Relaxed structures: Fm-3m HfO2(111) on R-3 Ba2BiSbO6(0001)

6 cells of HfO2(111) on 2 of Ba2BiSbO6(0001), with [1-21] along [2-1-10]; the film is strained by −1.7% and −1.7% in the plane and +2.2% along its normal. The learned potential PET-MAD placed the film on the substrate, for up to three pairs of terminations. DFT then relaxed up to 6 Å on each side of the interface, with the rest of the substrate held and the rest of the film rigid, and the same atoms of each slab alone.

The interface (16 Ba, 8 Bi, 42 Hf, 132 O and 8 Sb atoms), relaxed in r2SCAN+rVV10:
206
Lattice="-3.033 5.2533 0 -9.0989 -5.2533 0 0 0 53.76" pbc="T T F"
Bi -6.004 3.459 6.571
Ba -11.791 0.138 7.644
O -4.799 2.128 7.618
O -4.634 -2.328 7.687
Ba -6.412 -0.223 7.748
O -2.547 -0.086 7.652
O -8.938 0.157 7.736
O -1.917 2.811 7.662
O -7.524 -2.722 7.809
Sb -6.058 -3.494 8.808
Sb -3.047 1.725 8.752
Ba -9.156 -1.793 9.803
O -4.293 0.616 9.806
O -1.51 1.133 9.903
O -7.527 1.167 9.912
O -6.202 -1.897 10.019
O -10.37 0.749 10.003
O -3.391 3.281 9.976
Ba -6.063 3.501 10.138
Bi -12.127 -0.004 11.263
Bi -6.08 -0.02 11.288
Ba -6.066 -3.502 12.48
Ba -3.033 1.751 12.48
O -8.811 -3.36 12.565
O -10.637 -1.196 12.565
O -4.571 -1.196 12.565
O -7.849 -0.697 12.565
O -1.783 -0.697 12.565
O -5.778 1.893 12.565
Sb -9.099 -1.751 13.713
Sb -3.033 -1.751 13.713
O -10.349 -2.805 14.862
O -7.561 -2.307 14.862
O -9.387 -0.142 14.862
O -3.321 -0.142 14.862
Ba -6.066 0 14.947
Ba 0 0 14.947
O -7.316 2.448 14.862
O -4.528 2.947 14.862
Bi -6.066 -3.502 16.158
Bi -3.033 1.751 16.158
Ba -9.099 -1.751 17.369
Ba -3.033 -1.751 17.369
O -7.849 -4.199 17.455
O -5.778 -1.609 17.455
O -7.604 0.556 17.455
O -1.538 0.556 17.455
O -4.816 1.054 17.455
O -2.745 3.644 17.455
Sb -6.066 0 18.603
Sb 0 0 18.603
O -9.387 -3.644 19.752
Ba -6.066 -3.502 19.837
O -7.316 -1.054 19.752
O -10.594 -0.555 19.752
O -4.528 -0.555 19.752
O -6.354 1.609 19.752
Ba -3.033 1.751 19.837
O -4.283 4.199 19.752
Bi -9.11 -1.764 21.046
Bi -3.029 -1.727 21.04
Ba -6.066 0.026 22.123
O -4.917 -2.412 22.319
O -2.882 0.156 22.296
O -1.761 2.769 22.319
O -7.666 -2.993 22.418
O -8.775 0.146 22.377
O -4.59 2.376 22.419
Ba -12.113 0.006 22.468
Sb -6.066 -3.49 23.52
Sb -3.03 1.754 23.517
O -6.546 -1.664 24.521
O -1.553 0.999 24.524
O -7.28 1.458 24.537
Ba -9.391 -1.876 24.641
Ba -2.65 -1.502 24.646
O -4.41 0.57 24.602
O -3.191 3.333 24.631
O -10.111 0.714 24.757
Bi -6.151 0.061 25.585
O -8.117 -3.406 27.768
O -11.085 -1.689 27.762
O -4.996 -1.707 27.767
O -8.134 0.033 27.789
O -2.049 0.007 27.757
O -5.074 1.864 27.765
Hf -10.125 0.073 28.525
Hf -10.116 -3.451 28.568
Hf -7.108 -1.706 28.626
Hf -4.024 0.049 28.613
Hf -7.085 1.835 28.618
Hf -4.029 3.561 28.556
O -9.111 -5.189 29.326
O -6.075 -3.429 29.342
O -6.063 0.052 29.33
O -3.032 1.801 29.327
O -9.108 -1.7 29.366
O -3.033 -1.689 29.386
O -10.12 0.066 30.741
O -4.029 3.556 30.749
O -10.122 -3.451 30.755
O -7.081 -1.688 30.769
O -4.05 0.071 30.767
O -7.086 1.799 30.763
Hf -9.1 -5.194 31.509
Hf -6.078 -3.453 31.529
Hf -9.115 -1.689 31.519
Hf -3.027 -1.692 31.535
Hf -6.068 0.057 31.526
Hf -3.033 1.815 31.523
O -8.095 -3.442 32.284
O -11.121 -1.69 32.288
O -5.054 -1.694 32.283
O -8.099 0.058 32.287
O -2.024 0.052 32.285
O -5.061 1.815 32.288
O -9.103 -5.195 33.754
O -6.07 -3.443 33.754
O -9.103 -1.692 33.754
O -3.037 -1.692 33.754
O -6.07 0.059 33.754
O -3.037 1.81 33.754
Hf -8.092 -3.443 34.513
Hf -11.125 -1.692 34.513
Hf -5.059 -1.692 34.513
Hf -8.092 0.059 34.513
Hf -2.026 0.059 34.513
Hf -5.059 1.81 34.513
O -10.114 -3.443 35.27
O -7.082 -1.692 35.27
O -10.114 0.059 35.27
O -4.048 0.059 35.27
O -7.082 1.81 35.27
O -4.048 3.561 35.27
O -8.092 -3.443 36.727
O -11.125 -1.692 36.727
O -5.059 -1.692 36.727
O -8.092 0.059 36.727
O -2.026 0.059 36.727
O -5.059 1.81 36.727
Hf -10.114 -3.443 37.485
Hf -7.081 -1.692 37.485
Hf -10.114 0.059 37.485
Hf -4.048 0.059 37.485
Hf -7.081 1.81 37.485
Hf -4.048 3.561 37.485
O -9.103 -5.194 38.242
O -6.071 -3.443 38.242
O -9.103 -1.692 38.242
O -3.038 -1.692 38.242
O -6.07 0.059 38.242
O -3.038 1.81 38.242
O -10.114 -3.443 39.699
O -7.081 -1.692 39.699
O -10.114 0.059 39.699
O -4.048 0.059 39.699
O -7.081 1.81 39.699
O -4.048 3.561 39.699
Hf -9.103 -5.194 40.458
Hf -6.07 -3.443 40.458
Hf -9.103 -1.692 40.458
Hf -3.037 -1.692 40.458
Hf -6.07 0.059 40.458
Hf -3.037 1.81 40.458
O -8.092 -3.443 41.215
O -11.125 -1.692 41.215
O -5.059 -1.692 41.215
O -8.092 0.059 41.215
O -2.026 0.059 41.215
O -5.06 1.81 41.215
O -9.103 -5.193 42.682
O -6.071 -3.442 42.682
O -9.103 -1.691 42.682
O -3.037 -1.691 42.682
O -6.071 0.06 42.682
O -3.038 1.811 42.682
Hf -8.095 -3.444 43.44
Hf -11.128 -1.693 43.44
Hf -5.062 -1.693 43.44
Hf -8.095 0.058 43.44
Hf -2.029 0.058 43.44
Hf -5.062 1.809 43.44
O -10.115 -3.442 44.207
O -7.082 -1.691 44.207
O -10.115 0.061 44.207
O -4.049 0.061 44.207
O -7.082 1.812 44.207
O -4.049 3.563 44.207
O -8.092 -3.442 45.614
O -11.125 -1.691 45.614
O -5.059 -1.691 45.614
O -8.092 0.061 45.614
O -2.026 0.061 45.614
O -5.059 1.812 45.614
Hf -10.118 -3.443 46.373
Hf -7.085 -1.692 46.373
Hf -10.118 0.06 46.373
Hf -4.052 0.06 46.373
Hf -7.085 1.811 46.373
Hf -4.052 3.562 46.373
O -9.102 -5.193 47.203
O -6.07 -3.442 47.203
O -9.102 -1.691 47.203
O -3.037 -1.691 47.203
O -6.069 0.06 47.203
O -3.036 1.811 47.203

The strained slab of Fm-3m HfO2(111) alone (42 Hf and 84 O atoms), relaxed in r2SCAN+rVV10:
126
Lattice="-3.033 5.2533 0 -9.0989 -5.2533 0 0 0 33.6" pbc="T T F"
O -8.092 -3.442 7.08
O -11.126 -1.691 7.081
O -5.059 -1.69 7.08
O -8.092 0.06 7.08
O -2.026 0.06 7.08
O -5.06 1.811 7.079
Hf -10.115 -3.443 7.904
Hf -7.083 -1.691 7.904
Hf -10.115 0.06 7.904
Hf -4.05 0.059 7.904
Hf -7.081 1.811 7.904
Hf -4.049 3.562 7.904
O -9.103 -5.194 8.665
O -6.07 -3.442 8.664
O -9.104 -1.691 8.665
O -3.038 -1.691 8.665
O -6.071 0.06 8.665
O -3.037 1.811 8.665
O -10.115 -3.442 10.074
O -7.082 -1.691 10.074
O -10.115 0.06 10.074
O -4.049 0.06 10.074
O -7.082 1.811 10.074
O -4.048 3.562 10.074
Hf -9.104 -5.193 10.841
Hf -6.071 -3.442 10.84
Hf -9.104 -1.691 10.84
Hf -3.038 -1.691 10.841
Hf -6.071 0.06 10.841
Hf -3.038 1.811 10.84
O -8.093 -3.442 11.602
O -11.126 -1.691 11.602
O -5.06 -1.691 11.602
O -8.093 0.061 11.602
O -2.027 0.06 11.602
O -5.06 1.812 11.602
O -9.104 -5.192 13.07
O -6.071 -3.441 13.07
O -9.104 -1.69 13.07
O -3.038 -1.69 13.07
O -6.071 0.061 13.07
O -3.038 1.812 13.07
Hf -8.093 -3.441 13.829
Hf -11.126 -1.69 13.829
Hf -5.06 -1.69 13.829
Hf -8.093 0.061 13.829
Hf -2.027 0.061 13.829
Hf -5.06 1.812 13.829
O -10.115 -3.441 14.586
O -7.082 -1.69 14.586
O -10.115 0.061 14.586
O -4.049 0.061 14.586
O -7.082 1.812 14.586
O -4.049 3.563 14.586
O -8.093 -3.441 16.043
O -11.126 -1.69 16.043
O -5.06 -1.69 16.043
O -8.093 0.061 16.043
O -2.027 0.061 16.043
O -5.06 1.812 16.043
Hf -10.115 -3.441 16.801
Hf -7.082 -1.69 16.801
Hf -10.115 0.061 16.801
Hf -4.049 0.061 16.801
Hf -7.082 1.812 16.801
Hf -4.049 3.563 16.801
O -9.104 -5.192 17.558
O -6.071 -3.441 17.558
O -9.104 -1.69 17.558
O -3.038 -1.69 17.558
O -6.071 0.061 17.558
O -3.038 1.812 17.558
O -10.115 -3.441 19.015
O -7.082 -1.69 19.015
O -10.115 0.061 19.015
O -4.049 0.061 19.015
O -7.082 1.812 19.015
O -4.049 3.563 19.015
Hf -9.104 -5.192 19.774
Hf -6.071 -3.441 19.774
Hf -9.104 -1.69 19.774
Hf -3.038 -1.69 19.774
Hf -6.071 0.061 19.774
Hf -3.038 1.812 19.774
O -8.093 -3.441 20.531
O -11.126 -1.69 20.531
O -5.06 -1.69 20.531
O -8.093 0.061 20.531
O -2.027 0.061 20.531
O -5.06 1.812 20.531
O -9.104 -5.191 21.998
O -6.071 -3.44 21.998
O -9.104 -1.689 21.998
O -3.038 -1.689 21.998
O -6.071 0.062 21.998
O -3.038 1.813 21.998
Hf -8.096 -3.442 22.756
Hf -11.129 -1.691 22.756
Hf -5.063 -1.691 22.756
Hf -8.096 0.06 22.756
Hf -2.03 0.06 22.756
Hf -5.063 1.811 22.756
O -10.116 -3.439 23.523
O -7.083 -1.688 23.523
O -10.116 0.063 23.523
O -4.05 0.063 23.523
O -7.083 1.814 23.523
O -4.05 3.565 23.523
O -8.093 -3.439 24.93
O -11.126 -1.688 24.93
O -5.06 -1.688 24.93
O -8.093 0.063 24.93
O -2.027 0.063 24.93
O -5.06 1.814 24.93
Hf -10.119 -3.44 25.69
Hf -7.086 -1.689 25.69
Hf -10.119 0.062 25.69
Hf -4.053 0.062 25.69
Hf -7.086 1.813 25.69
Hf -4.053 3.564 25.69
O -9.103 -5.191 26.52
O -6.07 -3.44 26.52
O -9.103 -1.689 26.52
O -3.037 -1.689 26.52
O -6.07 0.062 26.52
O -3.037 1.813 26.52
